Relaxed structures: Fm-3m CoSi2(111) on Fddd Sc2Te3(001)

12 cells of CoSi2(111) on 3 of Sc2Te3(001), with [10-1] along [110]; the film is strained by +3.8% and −4.7% in the plane and +1.1% along its normal. The learned potential PET-MAD placed the film on the substrate, for up to three pairs of terminations. DFT then relaxed up to 6 Å on each side of the interface, with the rest of the substrate held and the rest of the film rigid, and the same atoms of each slab alone.

The interface (48 Co, 48 Sc, 96 Si and 72 Te atoms), relaxed in r2SCAN+rVV10:
264
Lattice="7.1562 0 0 0.009 20.2377 0 0 0 50.4" pbc="T T F"
Te 2.53 1.778 7.565
Te 7.02 4.969 7.56
Te 4.918 8.524 7.565
Te 2.253 11.715 7.56
Te 0.15 15.27 7.565
Te 4.641 18.461 7.56
Sc 4.773 3.379 8.11
Sc 0.006 10.125 8.11
Sc 2.394 16.871 8.11
Sc 3.577 0.004 9.607
Sc 1.194 3.374 9.608
Sc 5.965 6.75 9.607
Sc 3.582 10.12 9.608
Sc 1.198 13.496 9.607
Sc 5.97 16.866 9.608
Te 6.024 1.582 9.815
Te 3.517 5.167 9.815
Te 1.256 8.328 9.815
Te 5.905 11.912 9.815
Te 3.644 15.074 9.815
Te 1.137 18.658 9.815
Te 2.397 1.708 11.731
Te 7.152 5.039 11.732
Te 4.786 8.453 11.731
Te 2.384 11.785 11.732
Te 0.018 15.199 11.731
Te 4.773 18.531 11.732
Sc 4.773 3.376 11.801
Sc 0.005 10.121 11.801
Sc 2.394 16.867 11.801
Te 5.963 1.687 13.809
Sc 1.194 3.373 13.837
Te 3.581 5.059 13.809
Te 1.196 8.433 13.809
Sc 3.583 10.119 13.837
Te 5.97 11.805 13.809
Te 3.584 15.179 13.809
Sc 5.971 16.865 13.837
Te 1.202 18.55 13.809
Sc 0 0 15.876
Te 2.404 1.661 15.866
Sc 4.772 3.373 15.857
Te 7.141 5.084 15.866
Sc 2.388 6.746 15.876
Te 4.792 8.407 15.866
Sc 0.005 10.119 15.857
Te 2.373 11.83 15.866
Sc 4.777 13.492 15.876
Te 0.025 15.153 15.866
Sc 2.393 16.865 15.857
Te 4.761 18.576 15.866
Te 5.965 1.685 17.923
Sc 1.194 3.373 17.895
Te 3.58 5.061 17.923
Te 1.197 8.431 17.923
Sc 3.583 10.119 17.895
Te 5.968 11.806 17.923
Te 3.585 15.177 17.923
Sc 5.971 16.865 17.895
Te 1.2 18.552 17.923
Sc 0 0 20.019
Te 2.386 1.688 19.99
Te 0.003 5.058 19.99
Sc 2.388 6.746 20.019
Te 4.774 8.434 19.99
Te 2.391 11.804 19.99
Sc 4.777 13.492 20.019
Te 0.006 15.179 19.99
Te 4.78 18.55 19.99
Te 5.947 1.712 22.047
Sc 1.194 3.373 22.038
Te 3.598 5.034 22.047
Te 1.179 8.457 22.047
Sc 3.583 10.119 22.038
Te 5.987 11.78 22.047
Te 3.567 15.203 22.047
Sc 5.971 16.865 22.038
Te 1.219 18.526 22.047
Sc 3.578 0 22.057
Sc 5.967 6.746 22.057
Sc 1.199 13.492 22.057
Sc 0 0 24.076
Te 2.387 1.686 24.105
Te 7.158 5.06 24.105
Sc 2.388 6.746 24.076
Te 4.776 8.432 24.105
Te 2.39 11.806 24.105
Sc 4.777 13.492 24.076
Te 0.008 15.177 24.105
Te 4.778 18.552 24.105
Te 3.673 5.006 26.134
Te 5.923 11.772 26.079
Te 3.469 15.22 26.08
Te 1.219 18.543 26.12
Te 5.99 1.667 26.169
Sc 6.054 6.733 26.172
Te 1.296 8.411 26.194
Sc 1.119 13.505 26.195
Sc 3.602 20.228 26.237
Sc 4.677 13.52 28.046
Sc 0.035 10.193 28.076
Sc 4.84 3.329 28.166
Sc 2.518 6.64 28.153
Te 4.858 8.438 28.157
Te 6.98 15.233 28.219
Sc 2.306 16.866 28.152
Sc 0.045 20.175 28.155
Te 2.455 1.668 28.348
Te 0.106 5.067 28.272
Te 4.737 18.518 28.331
Te 2.2 11.935 28.351
Te 5.563 11.622 29.921
Te 3.218 15.02 30.12
Te 6.164 1.714 30.156
Sc 6.333 7.066 30.207
Te 1.699 8.576 30.172
Te 1.041 18.425 30.22
Te 3.941 5.089 30.295
Sc 3.727 0.034 30.479
Sc 0.593 13.505 30.495
Si 0.428 2.348 32.316
Si 2.077 5.664 32.34
Si 0.274 9.13 32.338
Si 3.983 9.075 32.33
Si 2.194 12.275 32.313
Si 0.312 15.768 32.268
Si 5.684 19.099 32.302
Si 3.855 2.317 32.357
Si 5.74 5.652 32.416
Si 5.741 12.426 32.402
Si 4.055 15.853 32.374
Si 2.208 19.185 32.445
Co 5.681 1.097 32.708
Co 2.17 14.576 32.693
Co 2.113 7.868 32.783
Co 0.377 17.974 32.775
Co 2.16 1.124 32.94
Co 3.903 4.484 32.871
Co 5.732 7.854 32.857
Co 0.356 4.496 32.953
Co 0.363 11.249 33.013
Co 3.961 11.207 33.035
Co 5.777 14.595 32.99
Co 3.968 18.002 33.01
Si 5.716 3.296 33.695
Si 3.909 6.715 33.702
Si 2.145 10.034 33.744
Si 3.929 13.442 33.713
Si 2.154 16.779 33.667
Si 0.334 20.205 33.675
Si 2.145 3.335 33.789
Si 0.355 6.72 33.778
Si 5.731 10.065 33.805
Si 0.44 13.438 33.756
Si 5.8 16.824 33.756
Si 3.994 20.206 33.801
Si 5.734 1.134 35.201
Si 3.935 4.498 35.23
Si 2.149 7.863 35.207
Si 5.724 7.865 35.241
Si 2.175 14.63 35.179
Si 0.386 18.009 35.181
Si 2.155 1.119 35.26
Si 0.359 4.498 35.265
Si 0.374 11.233 35.289
Si 3.951 11.244 35.298
Si 5.758 14.598 35.275
Si 3.965 17.98 35.286
Co 2.152 3.316 36.025
Co 5.721 3.3 35.967
Co 0.368 6.697 36.016
Co 3.927 6.68 35.972
Co 2.162 10.025 36.006
Co 5.737 10.052 36.047
Co 0.418 13.437 36.014
Co 3.934 13.45 35.998
Co 2.145 16.796 35.951
Co 5.779 16.807 36.013
Co 0.356 20.176 35.955
Co 3.972 20.193 36.031
Si 0.356 2.12 36.804
Si 3.945 2.133 36.816
Si 2.153 5.5 36.814
Si 5.724 5.496 36.802
Si 3.946 8.847 36.814
Si 0.37 8.863 36.813
Si 2.173 12.215 36.821
Si 5.747 12.269 36.793
Si 0.392 15.6 36.817
Si 3.953 15.636 36.792
Si 2.156 18.996 36.789
Si 5.754 18.985 36.817
Si 2.159 3.261 38.31
Si 5.737 3.261 38.31
Si 0.371 6.635 38.31
Si 3.949 6.635 38.31
Si 2.162 10.007 38.31
Si 5.74 10.007 38.31
Si 0.374 13.38 38.31
Si 3.952 13.38 38.31
Si 2.165 16.753 38.31
Si 5.743 16.753 38.31
Si 0.377 20.126 38.31
Si 3.955 20.126 38.31
Co 0.367 2.056 39.109
Co 3.945 2.056 39.109
Co 2.157 5.429 39.109
Co 5.736 5.429 39.109
Co 0.37 8.802 39.109
Co 3.948 8.802 39.109
Co 2.16 12.175 39.109
Co 5.739 12.175 39.109
Co 0.373 15.548 39.109
Co 3.951 15.548 39.109
Co 2.163 18.921 39.109
Co 5.742 18.921 39.109
Si 2.158 0.862 39.914
Si 5.736 0.862 39.914
Si 0.37 4.235 39.914
Si 3.948 4.235 39.914
Si 2.161 7.608 39.914
Si 5.739 7.608 39.914
Si 0.373 10.981 39.914
Si 3.951 10.981 39.914
Si 2.164 14.354 39.914
Si 5.742 14.354 39.914
Si 0.376 17.727 39.914
Si 3.954 17.727 39.914
Si 0.371 2.068 41.407
Si 3.949 2.068 41.407
Si 2.162 5.441 41.407
Si 5.74 5.441 41.407
Si 0.374 8.814 41.407
Si 3.952 8.814 41.407
Si 2.165 12.187 41.407
Si 5.743 12.187 41.407
Si 0.377 15.56 41.407
Si 3.955 15.56 41.407
Si 2.168 18.933 41.407
Si 5.746 18.933 41.407
Co 2.159 0.889 42.211
Co 5.737 0.889 42.211
Co 0.371 4.262 42.211
Co 3.949 4.262 42.211
Co 2.162 7.635 42.211
Co 5.74 7.635 42.211
Co 0.374 11.008 42.211
Co 3.953 11.008 42.211
Co 2.165 14.38 42.211
Co 5.743 14.38 42.211
Co 0.377 17.753 42.211
Co 3.955 17.753 42.211
Si 2.159 3.074 42.855
Si 5.737 3.074 42.855
Si 0.371 6.447 42.855
Si 3.949 6.447 42.855
Si 2.162 9.82 42.855
Si 5.74 9.82 42.855
Si 0.374 13.193 42.855
Si 3.952 13.193 42.855
Si 2.165 16.566 42.855
Si 5.743 16.566 42.855
Si 0.377 19.939 42.855
Si 3.955 19.939 42.855

The strained slab of Fm-3m CoSi2(111) alone (48 Co and 96 Si atoms), relaxed in r2SCAN+rVV10:
144
Lattice="7.1562 0 0 0.009 20.2377 0 0 0 24" pbc="T T F"
Si 0.375 2.345 6.704
Si 3.953 2.345 6.704
Si 2.166 5.718 6.704
Si 5.744 5.718 6.704
Si 0.378 9.091 6.703
Si 3.956 9.091 6.704
Si 2.169 12.464 6.704
Si 5.747 12.464 6.703
Si 0.381 15.837 6.704
Si 3.959 15.837 6.704
Si 2.172 19.21 6.704
Si 5.75 19.21 6.704
Co 2.164 1.156 7.377
Co 5.742 1.156 7.377
Co 0.376 4.529 7.377
Co 3.954 4.529 7.377
Co 2.167 7.902 7.377
Co 5.745 7.902 7.377
Co 0.379 11.274 7.377
Co 3.957 11.274 7.377
Co 2.17 14.647 7.377
Co 5.748 14.647 7.377
Co 0.382 18.02 7.377
Co 3.96 18.02 7.377
Si 2.165 3.348 8.156
Si 5.743 3.348 8.156
Si 0.377 6.721 8.156
Si 3.955 6.721 8.156
Si 2.168 10.094 8.156
Si 5.746 10.094 8.156
Si 0.38 13.467 8.156
Si 3.959 13.467 8.156
Si 2.171 16.84 8.156
Si 5.749 16.84 8.156
Si 0.383 20.213 8.156
Si 3.962 20.213 8.156
Si 2.164 1.16 9.665
Si 5.742 1.16 9.665
Si 0.377 4.533 9.665
Si 3.955 4.533 9.665
Si 2.167 7.906 9.665
Si 5.746 7.906 9.665
Si 0.38 11.279 9.665
Si 3.958 11.279 9.665
Si 2.17 14.652 9.665
Si 5.748 14.652 9.665
Si 0.383 18.025 9.665
Si 3.961 18.025 9.665
Co 2.166 3.345 10.459
Co 5.744 3.345 10.459
Co 0.378 6.718 10.459
Co 3.956 6.718 10.459
Co 2.169 10.091 10.459
Co 5.747 10.091 10.459
Co 0.381 13.464 10.459
Co 3.959 13.464 10.459
Co 2.172 16.837 10.459
Co 5.75 16.837 10.459
Co 0.384 20.21 10.459
Co 3.962 20.21 10.459
Si 0.377 2.153 11.229
Si 3.955 2.153 11.229
Si 2.167 5.526 11.229
Si 5.745 5.526 11.229
Si 0.38 8.899 11.229
Si 3.958 8.899 11.229
Si 2.17 12.272 11.229
Si 5.748 12.272 11.229
Si 0.383 15.645 11.229
Si 3.961 15.645 11.229
Si 2.173 19.018 11.229
Si 5.751 19.018 11.229
Si 2.168 3.298 12.747
Si 5.746 3.298 12.747
Si 0.38 6.671 12.747
Si 3.958 6.671 12.747
Si 2.171 10.044 12.747
Si 5.749 10.044 12.747
Si 0.383 13.417 12.747
Si 3.961 13.417 12.747
Si 2.174 16.79 12.747
Si 5.752 16.79 12.747
Si 0.386 20.163 12.747
Si 3.964 20.163 12.747
Co 0.376 2.093 13.546
Co 3.954 2.093 13.546
Co 2.167 5.466 13.546
Co 5.745 5.466 13.546
Co 0.379 8.839 13.546
Co 3.957 8.839 13.546
Co 2.169 12.212 13.546
Co 5.748 12.212 13.546
Co 0.382 15.585 13.546
Co 3.96 15.585 13.546
Co 2.172 18.958 13.546
Co 5.751 18.958 13.546
Si 2.167 0.899 14.351
Si 5.745 0.899 14.351
Si 0.379 4.272 14.351
Si 3.957 4.272 14.351
Si 2.17 7.645 14.351
Si 5.748 7.645 14.351
Si 0.382 11.018 14.351
Si 3.96 11.018 14.351
Si 2.173 14.391 14.351
Si 5.751 14.391 14.351
Si 0.385 17.764 14.351
Si 3.963 17.764 14.351
Si 0.38 2.105 15.844
Si 3.958 2.105 15.844
Si 2.171 5.478 15.844
Si 5.749 5.478 15.844
Si 0.383 8.851 15.844
Si 3.961 8.851 15.844
Si 2.174 12.224 15.844
Si 5.752 12.224 15.844
Si 0.386 15.597 15.844
Si 3.964 15.597 15.844
Si 2.177 18.97 15.844
Si 5.755 18.97 15.844
Co 2.168 0.926 16.648
Co 5.746 0.926 16.648
Co 0.38 4.299 16.648
Co 3.958 4.299 16.648
Co 2.171 7.671 16.648
Co 5.749 7.671 16.648
Co 0.383 11.044 16.648
Co 3.961 11.044 16.648
Co 2.174 14.417 16.648
Co 5.752 14.417 16.648
Co 0.386 17.79 16.648
Co 3.965 17.79 16.648
Si 2.168 3.111 17.291
Si 5.746 3.111 17.291
Si 0.38 6.484 17.291
Si 3.958 6.484 17.291
Si 2.171 9.857 17.291
Si 5.749 9.857 17.291
Si 0.383 13.23 17.291
Si 3.961 13.23 17.291
Si 2.174 16.603 17.291
Si 5.752 16.603 17.291
Si 0.386 19.976 17.291
Si 3.964 19.976 17.291
